Relaxed crystal structures

Nd3AlS6 (Cmc21), relaxed in HSE06+D3:
{"group": "Cmc2_1", "cell": {"a": 10.86, "b": 13.399, "c": 6.533}, "sites": [["Nd", "4a", 0, 0.1015, 0], ["Nd", "8b", 0.1838, 0.3998, 0.0883], ["Al", "4a", 0, 0.3014, 0.6269], ["S", "4a", 0, 0.2809, 0.2882], ["S", "4a", 0, 0.4582, 0.7614], ["S", "8b", 0.1628, 0.238, 0.7915], ["S", "8b", 0.1615, 0.0282, 0.2942]]}

La3AlSe6 (Cmc21), relaxed in HSE06+D3:
{"group": "Cmc2_1", "cell": {"a": 11.485, "b": 14.149, "c": 6.883}, "sites": [["La", "4a", 0, 0.1021, 0], ["La", "8b", 0.1831, 0.4006, 0.0927], ["Al", "4a", 0, 0.3011, 0.6331], ["Se", "4a", 0, 0.2797, 0.2925], ["Se", "4a", 0, 0.4587, 0.7674], ["Se", "8b", 0.1612, 0.0297, 0.2964], ["Se", "8b", 0.1648, 0.2387, 0.7959]]}

La3AlSe6 (Cmc21), relaxed in r2SCANh:
{"group": "Cmc2_1", "cell": {"a": 11.672, "b": 14.474, "c": 7.001}, "sites": [["La", "4a", 0, 0.1022, 0], ["La", "8b", 0.1842, 0.3995, 0.0824], ["Al", "4a", 0, 0.3021, 0.628], ["Se", "4a", 0, 0.2835, 0.2888], ["Se", "4a", 0, 0.457, 0.7589], ["Se", "8b", 0.1614, 0.026, 0.2917], ["Se", "8b", 0.1617, 0.2378, 0.7886]]}

La3AlTe6 (Cmc21), relaxed in HSE06+D3:
{"group": "Cmc2_1", "cell": {"a": 12.333, "b": 15.029, "c": 7.292}, "sites": [["La", "4a", 0, 0.0974, 0], ["La", "8b", 0.1801, 0.4038, 0.1199], ["Al", "4a", 0, 0.2955, 0.654], ["Te", "4a", 0, 0.2756, 0.3025], ["Te", "4a", 0, 0.4576, 0.7941], ["Te", "8b", 0.1626, 0.0405, 0.3089], ["Te", "8b", 0.1699, 0.2367, 0.8249]]}

La3AlS6 (Cmc21), relaxed in HSE06+D3:
{"group": "Cmc2_1", "cell": {"a": 11.002, "b": 13.659, "c": 6.626}, "sites": [["La", "4a", 0, 0.1045, 0], ["La", "8b", 0.1851, 0.3988, 0.0744], ["Al", "4a", 0, 0.3034, 0.6186], ["S", "4a", 0, 0.2826, 0.2843], ["S", "4a", 0, 0.4577, 0.7478], ["S", "8b", 0.1611, 0.2396, 0.7777], ["S", "8b", 0.1604, 0.023, 0.2881]]}

Dy3GaS6 (Cmc21), relaxed in HSE06+D3:
{"group": "Cmc2_1", "cell": {"a": 10.519, "b": 13.006, "c": 6.352}, "sites": [["Dy", "4a", 0, 0.0982, 0], ["Dy", "8b", 0.184, 0.4012, 0.0941], ["Ga", "4a", 0, 0.2984, 0.6278], ["S", "4a", 0, 0.2802, 0.2771], ["S", "4a", 0, 0.4606, 0.7742], ["S", "8b", 0.1624, 0.0323, 0.2959], ["S", "8b", 0.1673, 0.2337, 0.8086]]}

Dy3AlS6 (Cmc21), relaxed in HSE06+D3:
{"group": "Cmc2_1", "cell": {"a": 10.515, "b": 12.995, "c": 6.339}, "sites": [["Dy", "4a", 0, 0.0987, 0], ["Dy", "8b", 0.1836, 0.4006, 0.0928], ["Al", "4a", 0, 0.2987, 0.6296], ["S", "4a", 0, 0.2804, 0.281], ["S", "4a", 0, 0.4593, 0.7699], ["S", "8b", 0.1626, 0.0317, 0.2954], ["S", "8b", 0.1659, 0.2341, 0.8041]]}

Nd3GaO6 (Cmc21), relaxed in HSE06+D3:
{"group": "Cmc2_1", "cell": {"a": 9.132, "b": 11.442, "c": 5.558}, "sites": [["Nd", "4a", 0, 0.1043, 0], ["Nd", "8b", 0.1924, 0.394, 0.0439], ["Ga", "4a", 0, 0.308, 0.5779], ["O", "4a", 0, 0.2845, 0.2521], ["O", "4a", 0, 0.4586, 0.7077], ["O", "8b", 0.1545, 0.2398, 0.7452], ["O", "8b", 0.1594, 0.0134, 0.2735]]}

Nd3AlO6 (Cmc21), relaxed in HSE06+D3:
{"group": "Cmc2_1", "cell": {"a": 9.099, "b": 11.394, "c": 5.508}, "sites": [["Nd", "4a", 0, 0.1053, 0], ["Nd", "8b", 0.1918, 0.3933, 0.0418], ["Al", "4a", 0, 0.307, 0.5796], ["O", "4a", 0, 0.2861, 0.2631], ["O", "4a", 0, 0.453, 0.6947], ["O", "8b", 0.15, 0.2417, 0.7342], ["O", "8b", 0.1594, 0.0125, 0.2729]]}

Nd3AlTe6 (Cmc21), relaxed in HSE06+D3:
{"group": "Cmc2_1", "cell": {"a": 12.157, "b": 14.826, "c": 7.189}, "sites": [["Nd", "4a", 0, 0.0953, 0], ["Nd", "8b", 0.1797, 0.4046, 0.1251], ["Al", "4a", 0, 0.2936, 0.6553], ["Te", "4a", 0, 0.2753, 0.2991], ["Te", "4a", 0, 0.4575, 0.7991], ["Te", "8b", 0.1632, 0.0426, 0.3109], ["Te", "8b", 0.1708, 0.2346, 0.8331]]}
